Relaxed crystal structures

Nb2WMo2 (Cmcm), relaxed in r2SCAN:
{"group": "Cmcm", "cell": {"a": 3.206, "b": 22.651, "c": 4.552}, "sites": [["Nb", "4c", 0, 0.05, 0.25], ["Nb", "4c", 0, 0.8496, 0.25], ["W", "4c", 0, 0.6531, 0.25], ["Mo", "4c", 0, 0.2487, 0.25], ["Mo", "4c", 0, 0.449, 0.25]]}

TaNb2Mo2 (I4/mmm), relaxed in r2SCAN:
{"group": "I4/mmm", "cell": {"a": 3.23, "c": 16.212}, "sites": [["Ta", "2a", 0, 0, 0], ["Nb", "4e", 0, 0, 0.1958], ["Mo", "4e", 0, 0, 0.4]]}

Mo2SbS2 (C2/m), relaxed in r2SCAN:
{"group": "C2/m", "cell": {"a": 13.495, "b": 3.213, "c": 11.31, "beta": 120.32}, "sites": [["Mo", "4i", 0.1643, 0, 0.4794], ["Mo", "4i", 0.262, 0, 0.1017], ["Sb", "4i", 0.0841, 0, 0.6693], ["S", "4i", 0.3505, 0, 0.6791], ["S", "4i", 0.3844, 0, 0.012]]}
